Relaxed structures from a DFT study of these cases:
- a 2-atom Mo cluster on monolayer MoS2
- a single Mo adatom on monolayer MoS2
- a 3-atom Mo cluster on monolayer MoS2
- a 4-atom Mo cluster on monolayer MoS2
- a 5-atom Mo cluster on monolayer MoS2
- a 6-atom Mo cluster on monolayer MoS2

They can include metastable forms and reference structures, such as a clean host or a free molecule. Learned potentials proposed many of the starting structures, and made any amorphous part.

A slab (Mo19S32, net moment 4 μB), relaxed in r2SCAN+rVV10:
51
Lattice="12.6896 0 0 6.3448 10.9895 0 0 0 21.6" pbc="T T F"
S 1.579 0.915 1.995
S 4.758 0.91 1.981
S 7.939 0.921 2.001
S 11.11 0.918 2.012
S 6.351 3.642 1.97
S 3.167 3.66 1.979
S 9.523 3.665 2.019
S 12.685 3.658 1.994
S 4.742 6.426 1.969
S 7.946 6.421 2.012
S 11.105 6.412 2.006
S 14.271 6.413 1.981
S 6.352 9.161 2.023
S 9.517 9.157 2.009
S 12.692 9.159 1.989
S 15.87 9.163 2.001
Mo 3.17 0.016 3.546
Mo 6.345 0.003 3.545
Mo 1.587 2.748 3.548
Mo 4.757 2.744 3.532
Mo 6.314 5.478 3.507
Mo 12.702 5.485 3.545
Mo 15.858 5.495 3.532
Mo 14.278 8.241 3.545
Mo 0.005 0.009 3.569
Mo 9.52 0.002 3.561
Mo 11.113 2.748 3.567
Mo 7.923 2.75 3.561
Mo 9.529 5.491 3.56
Mo 4.756 8.232 3.56
Mo 11.11 8.245 3.554
Mo 7.934 8.254 3.566
S 1.596 0.929 5.115
S 4.763 0.928 5.099
S 7.923 0.913 5.109
S 11.103 0.917 5.123
S 3.177 3.666 5.09
S 6.324 3.665 5.096
S 12.704 3.665 5.114
S 4.749 6.392 5.097
S 11.139 6.427 5.137
S 14.288 6.408 5.099
S 9.555 9.183 5.141
S 12.705 9.167 5.101
S 15.856 9.152 5.109
S 9.516 3.641 5.164
S 7.845 6.355 5.157
S 6.32 9.169 5.169
Mo 9.447 5.745 6.821
Mo 8.091 8.07 6.78
Mo 8.838 6.954 8.606

A slab (Mo19S32, net moment 2 μB), relaxed in PBEsol:
51
Lattice="12.5632 0 0 6.2816 10.8801 0 0 0 21.3849" pbc="T T F"
S 1.565 0.912 1.949
S 4.71 0.897 1.941
S 7.853 0.902 1.942
S 11.001 0.898 1.944
S 6.288 3.627 1.933
S 9.422 3.626 1.948
S 7.858 6.351 1.947
S 12.562 9.061 1.95
S 3.146 3.636 1.952
S 12.547 3.657 1.995
S 11.012 6.342 1.991
S 14.12 6.338 1.998
S 4.707 6.353 1.95
S 6.282 9.072 1.959
S 9.425 9.07 1.954
S 15.711 9.062 1.951
Mo 3.138 0.007 3.51
Mo 12.564 0.005 3.518
Mo 4.732 2.71 3.491
Mo 7.85 2.717 3.502
Mo 10.966 2.694 3.518
Mo 14.131 2.729 3.498
Mo 3.155 5.442 3.516
Mo 6.285 5.439 3.499
Mo 9.409 5.426 3.515
Mo 4.713 8.163 3.518
Mo 7.854 8.161 3.512
Mo 10.997 8.178 3.517
Mo 14.136 8.176 3.517
Mo 12.565 10.876 3.505
Mo 15.708 10.878 3.503
Mo 12.564 5.45 3.556
S 1.573 0.925 5.078
S 4.72 0.904 5.061
S 7.851 0.905 5.059
S 10.979 0.886 5.08
S 3.151 3.604 5.056
S 6.286 3.623 5.058
S 9.406 3.616 5.073
S 4.732 6.341 5.075
S 7.84 6.345 5.066
S 10.926 6.372 5.117
S 6.287 9.069 5.072
S 9.416 9.08 5.071
S 12.566 9.076 5.081
S 15.713 9.081 5.073
S 12.496 3.498 5.212
S 14.231 6.439 5.228
Mo 12.628 5.415 6.476
Mo 15.021 4.746 7.029
Mo 13.496 3.371 7.447

A slab (Mo19S32, net moment 2 μB), relaxed in rev-vdW-DF2:
51
Lattice="12.6803 0 0 6.3402 10.9815 0 0 0 21.5842" pbc="T T F"
S 1.58 0.923 1.975
S 4.753 0.91 1.97
S 7.923 0.912 1.968
S 11.101 0.903 1.964
S 3.172 3.669 1.982
S 6.342 3.659 1.962
S 9.504 3.66 1.969
S 12.667 3.686 2.019
S 4.758 6.413 1.969
S 7.933 6.409 1.972
S 11.113 6.403 2.013
S 14.256 6.402 2.013
S 12.678 9.149 1.974
S 15.855 9.146 1.972
S 6.345 9.156 1.979
S 9.514 9.155 1.979
Mo 3.168 0.006 3.545
Mo 12.68 0.004 3.549
Mo 4.771 2.737 3.531
Mo 7.922 2.743 3.538
Mo 11.062 2.718 3.543
Mo 14.26 2.752 3.541
Mo 3.187 5.502 3.547
Mo 6.344 5.49 3.533
Mo 9.5 5.474 3.548
Mo 4.76 8.24 3.546
Mo 7.929 8.237 3.545
Mo 14.267 8.252 3.548
Mo 12.68 10.979 3.542
Mo 15.852 10.977 3.534
Mo 12.688 5.503 3.58
Mo 11.102 8.254 3.551
S 1.588 0.925 5.123
S 4.762 0.914 5.109
S 7.925 0.913 5.103
S 11.079 0.893 5.118
S 9.497 3.648 5.117
S 3.171 3.658 5.105
S 6.343 3.659 5.105
S 4.78 6.407 5.112
S 7.917 6.403 5.109
S 6.346 9.154 5.113
S 9.506 9.163 5.114
S 12.685 9.16 5.124
S 15.86 9.163 5.113
S 11.039 6.431 5.162
S 12.604 3.518 5.254
S 14.365 6.481 5.254
Mo 12.755 5.441 6.533
Mo 15.108 4.692 7.184
Mo 13.543 3.352 7.551

A slab (Mo19S32), relaxed in PBEsol:
51
Lattice="12.5632 0 0 6.2816 10.8801 0 0 0 21.3849" pbc="T T F"
S 1.565 0.906 1.955
S 4.711 0.907 1.957
S 7.857 0.906 1.955
S 10.993 0.913 1.969
S 3.135 3.624 1.952
S 6.287 3.624 1.952
S 9.424 3.642 1.968
S 12.561 3.642 1.968
S 4.711 6.345 1.957
S 7.852 6.353 1.953
S 10.993 6.36 1.959
S 14.134 6.353 1.953
S 6.276 9.063 1.956
S 9.421 9.074 1.958
S 12.565 9.074 1.958
S 15.71 9.063 1.956
Mo 3.136 0.004 3.519
Mo 6.286 0.004 3.519
Mo 1.569 2.709 3.511
Mo 4.711 2.724 3.508
Mo 7.854 2.709 3.511
Mo 10.993 2.723 3.486
Mo 6.285 5.438 3.513
Mo 15.701 5.438 3.513
Mo 9.422 5.467 3.52
Mo 12.564 5.467 3.52
Mo 4.711 8.154 3.52
Mo 7.851 8.161 3.515
Mo 10.993 8.171 3.52
Mo 14.134 8.161 3.515
Mo 6.277 10.872 3.524
Mo 15.709 10.872 3.523
S 1.563 0.904 5.083
S 4.711 0.913 5.071
S 7.86 0.904 5.083
S 3.144 3.622 5.067
S 6.278 3.623 5.066
S 9.39 3.652 5.093
S 12.596 3.652 5.093
S 4.711 6.338 5.072
S 7.843 6.357 5.077
S 10.993 6.363 5.079
S 14.142 6.357 5.077
S 6.284 9.057 5.08
S 9.42 9.075 5.075
S 12.566 9.075 5.076
S 15.702 9.057 5.08
S 10.993 0.739 5.224
Mo 10.993 2.622 6.532
Mo 10.991 0.544 7.765
Mo 10.99 2.333 8.826

A slab (Mo19S32), relaxed in rev-vdW-DF2:
51
Lattice="12.6803 0 0 6.3402 10.9815 0 0 0 21.5842" pbc="T T F"
S 1.579 0.913 1.98
S 4.755 0.915 1.982
S 7.931 0.913 1.98
S 11.095 0.921 1.997
S 3.166 3.658 1.975
S 6.345 3.658 1.975
S 9.509 3.677 1.987
S 12.682 3.677 1.987
S 4.755 6.404 1.981
S 7.924 6.413 1.975
S 11.095 6.42 1.979
S 14.267 6.413 1.975
S 6.334 9.149 1.982
S 15.857 9.149 1.982
S 9.508 9.16 1.981
S 12.682 9.16 1.981
Mo 1.584 2.734 3.543
Mo 4.755 2.75 3.542
Mo 7.926 2.734 3.543
Mo 11.095 2.752 3.512
Mo 6.344 5.489 3.545
Mo 9.509 5.519 3.549
Mo 12.681 5.519 3.549
Mo 15.847 5.489 3.546
Mo 7.925 8.237 3.548
Mo 14.266 8.237 3.548
Mo 3.166 0.004 3.552
Mo 6.344 0.004 3.552
Mo 4.755 8.23 3.554
Mo 11.095 8.248 3.551
Mo 6.336 10.973 3.561
Mo 15.855 10.973 3.561
S 1.581 0.913 5.126
S 4.755 0.922 5.115
S 7.93 0.913 5.126
S 3.173 3.656 5.109
S 6.337 3.656 5.109
S 9.478 3.685 5.13
S 12.713 3.685 5.13
S 4.755 6.397 5.115
S 7.918 6.416 5.119
S 11.095 6.423 5.118
S 14.273 6.416 5.119
S 6.345 9.138 5.124
S 15.846 9.138 5.124
S 9.508 9.159 5.118
S 12.682 9.158 5.118
S 11.095 0.749 5.277
Mo 11.095 2.658 6.594
Mo 11.093 0.589 7.863
Mo 11.093 2.402 8.906

A slab (Mo20S32), relaxed in r2SCAN+rVV10:
52
Lattice="12.6896 0 0 6.3448 10.9895 0 0 0 21.6" pbc="T T F"
S 1.576 0.905 1.979
S 4.76 0.916 1.978
S 7.942 0.904 1.981
S 11.102 0.909 1.996
S 3.179 3.675 1.99
S 6.337 3.673 1.991
S 9.515 3.654 1.994
S 12.686 3.656 1.996
S 4.76 6.409 2.022
S 7.918 6.414 2.015
S 11.106 6.388 2.024
S 14.291 6.416 2.018
S 6.335 9.146 2.007
S 15.87 9.147 2.01
S 9.49 9.155 1.965
S 12.722 9.155 1.967
Mo 1.607 2.734 3.533
Mo 4.757 2.745 3.546
Mo 7.907 2.734 3.537
Mo 11.1 2.75 3.542
Mo 9.485 5.486 3.536
Mo 12.724 5.487 3.539
Mo 11.105 8.287 3.507
Mo 9.512 10.985 3.527
Mo 12.695 10.985 3.529
Mo 3.175 5.486 3.578
Mo 6.343 5.485 3.577
Mo 4.758 8.239 3.576
Mo 7.926 8.247 3.558
Mo 14.281 8.247 3.564
Mo 6.346 10.983 3.55
Mo 15.861 10.983 3.554
S 1.598 0.907 5.093
S 4.758 0.904 5.082
S 7.92 0.906 5.096
S 11.105 0.914 5.1
S 3.172 3.64 5.111
S 6.34 3.64 5.112
S 9.493 3.639 5.112
S 12.71 3.637 5.113
S 4.76 6.402 5.13
S 6.349 9.166 5.12
S 9.522 9.176 5.091
S 12.684 9.176 5.096
S 15.861 9.164 5.123
S 7.906 6.413 5.19
S 14.305 6.41 5.193
S 11.104 6.597 5.206
Mo 9.704 5.445 6.588
Mo 12.504 5.446 6.59
Mo 11.107 3.859 7.913
Mo 11.106 5.912 8.589

A slab (Mo20S32, net moment 4 μB), relaxed in r2SCAN+rVV10:
52
Lattice="12.6896 0 0 6.3448 10.9895 0 0 0 21.6" pbc="T T F"
S 1.586 0.917 1.994
S 4.73 0.928 1.995
S 7.93 0.911 1.994
S 11.131 0.936 1.995
S 3.169 3.665 1.997
S 6.327 3.66 2.003
S 9.545 3.663 2.001
S 12.698 3.668 1.997
S 4.759 6.407 1.987
S 7.932 6.408 1.991
S 11.101 6.407 1.993
S 14.275 6.415 2
S 12.684 9.137 1.999
S 15.858 9.147 2.001
S 6.35 9.157 1.988
S 9.508 9.153 1.988
Mo 9.566 0.002 3.512
Mo 7.94 2.775 3.525
Mo 6.345 5.503 3.545
Mo 9.518 5.499 3.55
Mo 4.775 8.237 3.539
Mo 11.083 8.236 3.544
Mo 6.356 10.986 3.547
Mo 9.503 10.98 3.546
Mo 12.64 10.976 3.507
Mo 1.587 2.749 3.556
Mo 4.741 2.748 3.571
Mo 11.126 2.753 3.574
Mo 3.175 5.498 3.553
Mo 12.689 5.498 3.555
Mo 7.929 8.24 3.552
Mo 14.272 8.239 3.57
S 7.921 0.885 5.04
S 1.586 0.911 5.109
S 3.157 3.678 5.113
S 6.32 3.675 5.142
S 12.712 3.679 5.116
S 4.764 6.415 5.104
S 7.928 6.409 5.106
S 11.098 6.413 5.107
S 14.279 6.398 5.11
S 15.871 9.132 5.143
S 6.345 9.155 5.106
S 9.508 9.153 5.108
S 4.708 0.94 5.184
S 11.154 0.947 5.187
S 9.553 3.675 5.159
S 12.678 9.125 5.159
Mo 6.515 0.118 6.606
Mo 9.353 0.124 6.615
Mo 7.941 2.556 6.644
Mo 7.953 0.936 8.37

A slab (Mo20S32), relaxed in r2SCAN+rVV10:
52
Lattice="12.6896 0 0 6.3448 10.9895 0 0 0 21.6" pbc="T T F"
S 1.6 0.917 2.012
S 4.757 0.924 2.014
S 7.91 0.932 1.986
S 11.132 0.909 2.003
S 12.689 3.645 2.002
S 3.182 3.663 2.013
S 6.343 3.674 2.005
S 9.526 3.661 1.998
S 4.767 6.416 2.017
S 7.939 6.402 1.995
S 11.101 6.406 1.993
S 14.278 6.356 1.965
S 15.868 9.14 1.965
S 6.37 9.163 2.004
S 9.517 9.162 2
S 12.646 9.179 1.966
Mo 7.937 2.766 3.549
Mo 12.687 5.484 3.546
Mo 7.945 8.224 3.547
Mo 11.099 8.239 3.549
Mo 14.223 8.21 3.466
Mo 4.782 8.262 3.525
Mo 15.842 10.988 3.517
Mo 3.179 0.001 3.57
Mo 6.344 -0.001 3.562
Mo 1.591 2.749 3.567
Mo 11.102 2.745 3.557
Mo 4.766 2.754 3.572
Mo 6.363 5.505 3.556
Mo 9.523 5.492 3.556
Mo 15.856 5.5 3.566
Mo 6.369 10.981 3.574
S 1.602 0.925 5.127
S 4.767 0.917 5.124
S 7.942 0.928 5.114
S 11.09 0.877 5.14
S 3.174 3.671 5.122
S 6.354 3.677 5.12
S 9.523 3.667 5.118
S 12.687 3.662 5.117
S 7.944 6.407 5.121
S 11.107 6.406 5.106
S 14.265 6.424 5.094
S 9.523 9.147 5.113
S 12.703 9.142 5.12
S 15.702 9.176 5.069
S 4.752 6.44 5.162
S 6.391 9.183 5.174
Mo 17.22 8.563 6.591
Mo 14.719 9.132 7.17
Mo 17.057 10.793 7.382
Mo 8.506 0.322 7.479

A slab (Mo20S32), relaxed in r2SCAN+rVV10:
52
Lattice="12.6896 0 0 6.3448 10.9895 0 0 0 21.6" pbc="T T F"
S 1.588 0.917 2.02
S 4.748 0.918 1.99
S 7.946 0.914 1.979
S 11.116 0.916 2.008
S 9.534 3.637 1.969
S 12.691 3.648 2.016
S 3.169 3.653 1.99
S 6.344 3.663 1.978
S 4.764 6.424 1.979
S 7.917 6.438 1.969
S 11.124 6.422 2.023
S 14.285 6.414 1.993
S 6.352 9.168 2.008
S 9.505 9.166 2.016
S 12.697 9.164 1.993
S 15.871 9.164 1.992
Mo 6.346 0.026 3.536
Mo 4.761 2.749 3.548
Mo 7.937 2.744 3.53
Mo 3.196 5.483 3.536
Mo 6.345 5.501 3.53
Mo 9.479 5.473 3.509
Mo 12.714 5.469 3.536
Mo 14.275 8.242 3.537
Mo 11.094 8.276 3.536
Mo 0.002 0.001 3.573
Mo 3.179 0.005 3.575
Mo 9.521 0.003 3.552
Mo 11.103 2.74 3.565
Mo 1.594 2.751 3.576
Mo 4.764 8.244 3.551
Mo 7.925 8.245 3.565
S 1.594 0.92 5.129
S 4.776 0.928 5.112
S 7.934 0.929 5.097
S 11.098 0.912 5.122
S 3.192 3.672 5.112
S 6.355 3.669 5.085
S 9.498 3.659 5.096
S 4.772 6.407 5.097
S 7.918 6.396 5.096
S 14.308 6.406 5.108
S 6.338 9.155 5.122
S 12.702 9.188 5.108
S 15.861 9.157 5.1
S 12.706 3.641 5.193
S 10.938 6.315 5.212
S 9.506 9.184 5.193
Mo 12.645 5.681 6.582
Mo 11.243 8.11 6.583
Mo 13.336 7.699 7.889
Mo 11.575 6.683 8.602

A slab (Mo20S32, net moment 6 μB), relaxed in r2SCAN+rVV10:
52
Lattice="12.6896 0 0 6.3448 10.9895 0 0 0 21.6" pbc="T T F"
S 1.595 0.938 1.962
S 4.749 0.938 1.962
S 7.939 0.92 2.024
S 11.096 0.92 2.023
S 3.172 3.666 2.009
S 6.356 3.657 2.023
S 9.517 3.654 2.025
S 12.678 3.656 2.024
S 4.756 6.409 2.008
S 7.907 6.408 1.96
S 11.128 6.408 1.962
S 14.278 6.409 2.008
S 6.33 9.139 1.962
S 12.704 9.139 1.962
S 9.517 9.158 1.952
S 15.862 9.17 2.023
Mo 3.173 0.001 3.515
Mo 9.517 5.546 3.514
Mo 7.931 8.242 3.515
Mo 11.104 8.242 3.515
Mo 6.387 10.965 3.515
Mo 12.646 10.965 3.515
Mo 9.518 0.002 3.567
Mo 1.59 2.735 3.561
Mo 4.755 2.734 3.561
Mo 7.933 2.746 3.567
Mo 11.101 2.745 3.567
Mo 3.172 5.495 3.566
Mo 6.354 5.505 3.56
Mo 12.681 5.505 3.561
Mo 4.771 8.244 3.56
Mo 14.263 8.244 3.56
S 1.61 0.892 5.092
S 4.734 0.892 5.093
S 3.172 3.657 5.114
S 4.765 6.414 5.114
S 7.939 6.444 5.093
S 11.095 6.444 5.092
S 14.27 6.414 5.115
S 6.377 9.149 5.092
S 12.657 9.149 5.092
S 9.517 9.158 5.063
S 7.786 0.831 5.201
S 11.25 0.83 5.204
S 6.33 3.672 5.163
S 12.704 3.672 5.163
S 9.517 3.834 5.201
S 15.862 9.14 5.162
Mo 9.516 0.297 6.645
Mo 8.191 2.597 6.642
Mo 10.841 2.597 6.645
Mo 9.517 1.829 8.539

A slab (Mo20S32), relaxed in r2SCAN+rVV10:
52
Lattice="12.6896 0 0 6.3448 10.9895 0 0 0 21.6" pbc="T T F"
S 4.748 0.911 1.845
S 8.027 0.969 1.814
S 12.68 9.067 1.841
S 11.142 0.915 1.925
S 3.159 3.668 1.926
S 6.374 3.696 1.912
S 9.558 3.691 1.926
S 12.7 3.668 1.934
S 11.105 6.402 1.947
S 14.284 6.414 1.937
S 6.354 9.142 1.947
S 15.876 9.141 1.927
S 1.613 0.903 1.953
S 4.779 6.409 1.954
S 7.937 6.417 1.968
S 9.51 9.16 1.955
Mo 12.752 10.967 3.248
Mo 9.53 0.001 3.448
Mo 4.795 2.719 3.41
Mo 7.951 2.757 3.44
Mo 3.237 0.014 3.493
Mo 1.589 2.739 3.488
Mo 11.122 2.747 3.49
Mo 6.358 5.492 3.521
Mo 9.528 5.5 3.51
Mo 12.702 5.498 3.499
Mo 15.868 5.516 3.492
Mo 4.764 8.239 3.508
Mo 7.922 8.25 3.521
Mo 11.104 8.252 3.482
Mo 14.266 8.256 3.478
Mo 6.356 10.96 3.492
S 7.865 0.915 4.955
S 11.098 0.904 5.032
S 3.217 3.631 4.981
S 6.324 3.553 5.05
S 9.521 3.648 5.033
S 11.12 6.424 5.05
S 15.85 9.177 5.029
S 12.633 9.293 4.995
S 1.628 0.89 5.068
S 12.702 3.661 5.05
S 4.761 6.407 5.064
S 7.94 6.406 5.079
S 14.278 6.436 5.05
S 6.342 9.158 5.076
S 9.539 9.197 5.094
Mo 5.204 0.777 5.475
Mo 3.322 0.216 6.698
Mo 3.56 2.582 7.121
Mo 5.691 2.285 7.251
S 4.248 0.919 8.821

A slab (Mo20S32), relaxed in PBEsol:
52
Lattice="12.5632 0 0 6.2816 10.8801 0 0 0 21.3849" pbc="T T F"
S 7.796 0.929 1.913
S 4.707 6.319 1.948
S 7.868 6.335 1.943
S 15.71 9.04 1.911
S 12.527 9.079 1.948
S 1.575 0.909 1.991
S 4.696 0.91 1.979
S 11.039 0.922 1.955
S 3.138 3.622 1.982
S 6.275 3.627 1.955
S 9.436 3.63 1.958
S 12.564 3.626 1.987
S 10.999 6.338 1.971
S 14.129 6.312 1.958
S 6.316 9.086 1.953
S 9.43 9.073 1.964
Mo 9.395 0.034 3.427
Mo 4.714 2.724 3.534
Mo 7.864 2.732 3.495
Mo 10.988 2.724 3.532
Mo 14.132 2.722 3.55
Mo 6.3 5.448 3.499
Mo 9.424 5.438 3.525
Mo 12.559 5.438 3.544
Mo 15.699 5.442 3.535
Mo 4.758 8.138 3.452
Mo 7.865 8.14 3.499
Mo 14.093 8.14 3.464
Mo 10.987 8.154 3.52
Mo 9.421 10.876 3.544
Mo 12.557 10.878 3.53
Mo 6.29 10.871 3.557
S 15.693 9.129 4.902
S 1.575 0.91 5.109
S 4.715 0.912 5.092
S 7.878 0.898 5.06
S 10.939 0.855 5.131
S 3.145 3.631 5.097
S 6.301 3.64 5.068
S 9.416 3.633 5.089
S 12.552 3.623 5.105
S 4.707 6.344 5.138
S 7.85 6.346 5.081
S 10.982 6.346 5.089
S 14.142 6.372 5.113
S 9.415 9.047 5.085
S 6.32 9.078 5.147
S 12.552 9.07 5.135
Mo 17.049 8.352 6.457
Mo 14.507 8.775 6.77
Mo 8.21 0.077 7.345
Mo 16.654 10.59 7.297

A slab (Mo20S32), relaxed in rev-vdW-DF2:
52
Lattice="12.6803 0 0 6.3402 10.9815 0 0 0 21.5842" pbc="T T F"
S 15.858 9.135 1.939
S 1.595 0.914 2.005
S 4.753 0.921 2.01
S 7.89 0.938 1.959
S 11.124 0.917 1.985
S 12.682 3.648 1.99
S 3.179 3.653 2.005
S 6.338 3.668 1.995
S 9.515 3.665 1.981
S 4.763 6.392 1.989
S 7.931 6.398 1.977
S 11.093 6.404 1.982
S 14.27 6.354 1.953
S 6.366 9.16 1.981
S 9.513 9.159 1.988
S 12.639 9.175 1.958
Mo 9.48 0.016 3.496
Mo 7.939 2.761 3.543
Mo 12.679 5.483 3.549
Mo 4.785 8.229 3.504
Mo 7.938 8.22 3.54
Mo 11.09 8.235 3.549
Mo 14.218 8.204 3.467
Mo 6.346 -0.001 3.569
Mo 1.586 2.746 3.571
Mo 4.762 2.749 3.576
Mo 11.091 2.754 3.55
Mo 6.355 5.503 3.553
Mo 9.512 5.492 3.554
Mo 15.848 5.493 3.565
Mo 6.353 10.971 3.577
Mo 9.512 10.978 3.575
S 15.748 9.179 5.007
S 1.591 0.921 5.144
S 4.762 0.914 5.141
S 7.953 0.917 5.129
S 3.17 3.666 5.137
S 6.357 3.674 5.129
S 9.516 3.671 5.13
S 12.673 3.661 5.131
S 7.935 6.409 5.131
S 11.096 6.403 5.118
S 14.261 6.422 5.113
S 9.51 9.137 5.128
S 12.694 9.134 5.14
S 11.071 0.882 5.157
S 4.742 6.421 5.188
S 6.368 9.169 5.177
Mo 17.184 8.499 6.58
Mo 14.768 9.029 7.114
Mo 16.971 10.777 7.356
Mo 8.468 0.253 7.5

A slab (Mo20S32), relaxed in PBEsol:
52
Lattice="12.5632 0 0 6.2816 10.8801 0 0 0 21.3849" pbc="T T F"
S 7.864 0.902 1.935
S 6.276 3.623 1.936
S 9.439 3.598 1.925
S 4.713 6.359 1.935
S 7.836 6.375 1.925
S 1.574 0.909 1.981
S 4.699 0.907 1.95
S 11.007 0.909 1.966
S 3.135 3.616 1.95
S 12.564 3.622 1.981
S 14.137 6.349 1.959
S 11.024 6.364 2
S 6.291 9.078 1.966
S 9.419 9.069 1.981
S 12.567 9.069 1.959
S 15.71 9.07 1.951
Mo 0.003 0.002 3.534
Mo 3.151 0.002 3.539
Mo 6.284 0.023 3.501
Mo 9.426 0.005 3.511
Mo 1.577 2.728 3.539
Mo 4.711 2.72 3.511
Mo 7.856 2.715 3.489
Mo 10.989 2.717 3.526
Mo 3.162 5.431 3.501
Mo 6.279 5.446 3.489
Mo 9.379 5.415 3.469
Mo 12.596 5.421 3.519
Mo 4.717 8.161 3.51
Mo 7.848 8.158 3.527
Mo 10.992 8.198 3.519
Mo 14.131 8.159 3.503
S 6.29 3.632 5.048
S 1.578 0.911 5.092
S 4.73 0.917 5.08
S 7.857 0.922 5.06
S 10.986 0.904 5.085
S 3.159 3.638 5.08
S 9.4 3.621 5.06
S 4.727 6.344 5.06
S 7.836 6.329 5.06
S 14.186 6.355 5.095
S 6.276 9.063 5.085
S 12.597 9.107 5.095
S 15.708 9.069 5.063
S 12.575 3.6 5.159
S 10.796 6.233 5.191
S 9.405 9.091 5.159
Mo 12.522 5.607 6.521
Mo 11.117 8.041 6.521
Mo 13.201 7.622 7.835
Mo 11.423 6.595 8.513

A slab (Mo20S32), relaxed in rev-vdW-DF2:
52
Lattice="12.6803 0 0 6.3402 10.9815 0 0 0 21.5842" pbc="T T F"
S 9.526 3.633 1.95
S 7.91 6.433 1.95
S 1.589 0.917 2.006
S 4.743 0.916 1.974
S 7.937 0.912 1.961
S 11.109 0.916 1.991
S 3.165 3.65 1.974
S 6.337 3.658 1.961
S 12.682 3.651 2.004
S 4.758 6.418 1.961
S 11.122 6.421 2.019
S 14.271 6.408 1.981
S 6.348 9.162 1.991
S 9.503 9.158 2.004
S 12.685 9.155 1.981
S 15.857 9.155 1.975
Mo 6.343 0.025 3.533
Mo 9.514 0.004 3.545
Mo 4.756 2.746 3.544
Mo 7.93 2.741 3.524
Mo 3.193 5.48 3.533
Mo 6.339 5.497 3.524
Mo 9.468 5.466 3.502
Mo 12.71 5.467 3.547
Mo 4.76 8.237 3.545
Mo 14.264 8.235 3.537
Mo 11.09 8.274 3.547
Mo 0.003 0.002 3.568
Mo 3.18 0.004 3.574
Mo 11.092 2.741 3.559
Mo 1.593 2.752 3.574
Mo 7.92 8.235 3.56
S 1.593 0.919 5.137
S 4.775 0.927 5.123
S 7.929 0.929 5.105
S 11.088 0.912 5.128
S 3.191 3.671 5.123
S 6.349 3.666 5.092
S 9.489 3.655 5.104
S 4.769 6.402 5.105
S 7.91 6.39 5.104
S 14.31 6.41 5.129
S 6.333 9.147 5.128
S 12.706 9.188 5.129
S 15.853 9.152 5.107
S 12.693 3.632 5.202
S 10.917 6.303 5.217
S 9.493 9.176 5.202
Mo 12.627 5.664 6.594
Mo 11.219 8.104 6.594
Mo 13.255 7.653 7.997
Mo 11.431 6.6 8.562

A slab (Mo21S32, net moment 2 μB), relaxed in r2SCAN+rVV10:
53
Lattice="12.6896 0 0 6.3448 10.9895 0 0 0 21.6" pbc="T T F"
S 1.587 0.897 1.976
S 4.764 0.919 1.963
S 7.953 0.923 1.977
S 11.122 0.931 2.003
S 3.18 3.673 1.992
S 6.36 3.672 1.98
S 9.543 3.651 1.991
S 12.69 3.655 1.996
S 4.736 6.399 2.024
S 7.907 6.405 1.997
S 11.081 6.447 2.036
S 14.278 6.43 1.995
S 6.345 9.142 2.005
S 9.523 9.135 2.024
S 12.674 9.184 1.967
S 15.899 9.18 1.976
Mo 3.183 0.016 3.531
Mo 6.35 0.018 3.525
Mo 9.532 0.011 3.546
Mo 1.603 2.725 3.528
Mo 4.785 2.743 3.524
Mo 7.943 2.745 3.54
Mo 9.475 5.471 3.548
Mo 12.682 5.5 3.535
Mo 14.267 8.305 3.51
Mo 11.113 2.749 3.573
Mo 6.338 5.477 3.559
Mo 15.829 5.48 3.552
Mo 7.92 8.21 3.563
Mo 17.441 8.242 3.564
Mo 11.145 8.282 3.56
Mo 6.353 10.982 3.552
S 1.595 0.906 5.096
S 4.774 0.916 5.087
S 7.94 0.924 5.09
S 11.116 0.911 5.113
S 3.191 3.571 5.139
S 6.352 3.646 5.1
S 9.505 3.645 5.115
S 12.76 3.666 5.128
S 4.733 6.398 5.146
S 7.913 6.394 5.123
S 14.133 6.534 5.117
S 6.342 9.154 5.112
S 9.51 9.182 5.139
S 15.862 9.172 5.096
S 12.77 9.233 5.178
S 11.008 6.254 5.268
Mo 11.231 8.151 6.487
Mo 15.414 5.391 6.629
Mo 13.519 7.219 7.293
Mo 13.596 4.334 7.362
Mo 11.733 5.865 7.522

A slab (Mo21S32), relaxed in r2SCAN+rVV10:
53
Lattice="12.6896 0 0 6.3448 10.9895 0 0 0 21.6" pbc="T T F"
S 1.59 0.92 1.992
S 4.763 0.943 2.044
S 7.929 0.917 1.984
S 11.096 0.919 1.97
S 6.324 3.645 2.039
S 9.513 3.674 1.983
S 12.694 3.671 1.983
S 4.752 6.408 1.986
S 7.931 6.413 1.984
S 11.099 6.415 1.999
S 14.27 6.403 1.983
S 6.345 9.157 1.97
S 9.518 9.166 1.993
S 12.68 9.156 1.984
S 15.855 9.162 1.971
S 3.209 3.642 2.05
Mo 3.163 0.002 3.547
Mo 9.516 0 3.535
Mo 11.103 2.748 3.531
Mo 14.261 2.746 3.54
Mo 6.342 5.506 3.534
Mo 15.855 5.506 3.541
Mo 7.921 8.248 3.54
Mo 14.277 8.241 3.531
Mo 17.443 8.258 3.524
Mo 19.015 10.984 3.524
Mo 4.77 2.74 3.624
Mo 7.954 2.731 3.55
Mo 9.512 5.498 3.551
Mo 12.688 5.495 3.551
Mo 11.1 8.245 3.554
Mo 12.717 10.974 3.552
S 1.565 0.914 5.109
S 7.95 0.904 5.111
S 11.1 0.914 5.085
S 9.539 3.659 5.101
S 12.671 3.659 5.102
S 4.757 6.417 5.107
S 7.921 6.421 5.102
S 11.099 6.412 5.104
S 14.269 6.429 5.104
S 12.707 9.136 5.104
S 6.33 9.164 5.091
S 9.504 9.159 5.107
S 15.863 9.16 5.087
S 4.796 0.771 5.214
S 6.479 3.72 5.206
S 3.074 3.727 5.277
Mo 4.725 2.743 6.582
Mo 2.243 2.051 7.198
Mo 4.151 5.246 7.178
Mo 3.759 0.693 7.645
Mo 6.059 4.55 7.595
